Relaxed crystal structures

Na5NdO4 (Immm), relaxed in r2SCAN:
{"group": "Immm", "cell": {"a": 3.615, "b": 6.405, "c": 12.993}, "sites": [["Na", "2a", 0, 0, 0], ["Na", "8l", 0, 0.2348, 0.3248], ["Nd", "2d", 0.5, 0, 0.5], ["O", "4h", 0, 0.2463, 0.5], ["O", "4j", 0.5, 0, 0.3093]]}

Sr5O4Te (Cmcm), relaxed in r2SCAN:
{"group": "Cmcm", "cell": {"a": 4.98, "b": 35.042, "c": 5.013}, "sites": [["Sr", "4c", 0, 0.0369, 0.25], ["Sr", "4c", 0, 0.2023, 0.25], ["Sr", "4c", 0, 0.4626, 0.25], ["Sr", "4c", 0, 0.8822, 0.25], ["Sr", "4c", 0, 0.6161, 0.25], ["Te", "4c", 0, 0.2986, 0.25], ["O", "4c", 0, 0.1309, 0.25], ["O", "4c", 0, 0.3958, 0.25], ["O", "4c", 0, 0.9646, 0.25], ["O", "4c", 0, 0.5419, 0.25]]}

Ba5O4Te (Cmcm), relaxed in r2SCAN:
{"group": "Cmcm", "cell": {"a": 4.503, "b": 14.293, "c": 16.532}, "sites": [["Ba", "8f", 0, 0.9507, 0.1109], ["Ba", "8f", 0, 0.6814, 0.049], ["Ba", "4c", 0, 0.2622, 0.25], ["Te", "4c", 0, 0.5803, 0.25], ["O", "8f", 0, 0.3364, 0.1121], ["O", "8f", 0, 0.1055, 0.0327]]}

Mg5O4Te (Cmcm), relaxed in r2SCAN:
{"group": "Cmcm", "cell": {"a": 4.189, "b": 33.764, "c": 4.188}, "sites": [["Mg", "4c", 0, 0.0931, 0.25], ["Mg", "4c", 0, 0.407, 0.25], ["Mg", "4c", 0, 0.9687, 0.25], ["Mg", "4c", 0, 0.5313, 0.25], ["Mg", "4c", 0, 0.75, 0.25], ["Te", "4c", 0, 0.1969, 0.25], ["O", "4c", 0, 0.0311, 0.25], ["O", "4c", 0, 0.4689, 0.25], ["O", "4c", 0, 0.9058, 0.25], ["O", "4c", 0, 0.5942, 0.25]]}

Ca5O4Te (P21/m), relaxed in r2SCAN:
{"group": "P2_1/m", "cell": {"a": 7.646, "b": 4.765, "c": 10.255, "beta": 92.58}, "sites": [["Ca", "2e", 0.1455, 0.25, 0.0429], ["Ca", "2e", 0.4613, 0.75, 0.1054], ["Ca", "2e", 0.76, 0.25, 0.1796], ["Ca", "2e", 0.0041, 0.75, 0.2834], ["Ca", "2e", 0.3345, 0.25, 0.3448], ["Te", "2e", 0.2736, 0.75, 0.517], ["O", "2e", 0.1611, 0.75, 0.0437], ["O", "2e", 0.4547, 0.25, 0.1256], ["O", "2e", 0.7519, 0.75, 0.1654], ["O", "2e", 0.0616, 0.25, 0.2504]]}

Be5O4Te (C2221), relaxed in r2SCAN:
{"group": "C222_1", "cell": {"a": 3.845, "b": 28.984, "c": 3.844}, "sites": [["Be", "4a", 0.7504, 0, 0], ["Be", "8c", 0.2511, 0.0648, -0.001], ["Be", "8c", 0.7699, 0.1299, 0.0199], ["Te", "4b", 0, 0.1954, 0.25], ["O", "4b", 0, 0.0324, 0.25], ["O", "4b", 0, 0.4677, 0.25], ["O", "4b", 0, 0.5973, 0.25], ["O", "4b", 0, 0.9027, 0.25]]}

Be5O4Te (P-421m), relaxed in r2SCAN:
{"group": "P-42_1m", "cell": {"a": 3.796, "c": 14.574}, "sites": [["Be", "2a", 0, 0, 0], ["Be", "2c", 0, 0.5, 0.1314], ["Be", "2c", 0, 0.5, 0.8712], ["Be", "4d", 0, 0, 0.2646], ["Te", "2c", 0, 0.5, 0.3791], ["O", "4e", 0.252, 0.752, 0.9349], ["O", "4e", 0.2597, 0.7597, 0.1956]]}

Be5O4Te (P-421m), relaxed in HSEsol:
{"group": "P-42_1m", "cell": {"a": 3.765, "c": 14.231}, "sites": [["Be", "2a", 0, 0, 0], ["Be", "2c", 0, 0.5, 0.134], ["Be", "2c", 0, 0.5, 0.8689], ["Be", "4d", 0, 0, 0.2692], ["Te", "2c", 0, 0.5, 0.3858], ["O", "4e", 0.2521, 0.7521, 0.9337], ["O", "4e", 0.2598, 0.7598, 0.1992]]}

Mg5O4Te (P-421m), relaxed in r2SCAN:
{"group": "P-42_1m", "cell": {"a": 4.527, "c": 15.899}, "sites": [["Mg", "2a", 0, 0, 0], ["Mg", "2c", 0, 0.5, 0.1476], ["Mg", "2c", 0, 0.5, 0.8573], ["Mg", "4d", 0, 0, 0.295], ["Te", "2c", 0, 0.5, 0.4048], ["O", "4e", 0.2533, 0.7533, 0.9274], ["O", "4e", 0.2601, 0.7601, 0.2183]]}

Mg5O4Te (C2), relaxed in HSEsol:
{"group": "C2", "cell": {"a": 6.339, "b": 16.86, "c": 4.717, "beta": 135.7}, "sites": [["Mg", "2a", 0, 0, 0], ["Mg", "2b", 0, 0.1245, 0.5], ["Mg", "2b", 0, 0.6235, 0.5], ["Mg", "2a", 0, 0.2618, 0], ["Mg", "2a", 0, 0.7624, 0], ["Te", "2b", 0, 0.3721, 0.5], ["O", "4c", 0.225, 0.0643, 0.4567], ["O", "4c", 0.7342, 0.1992, 0.9746]]}
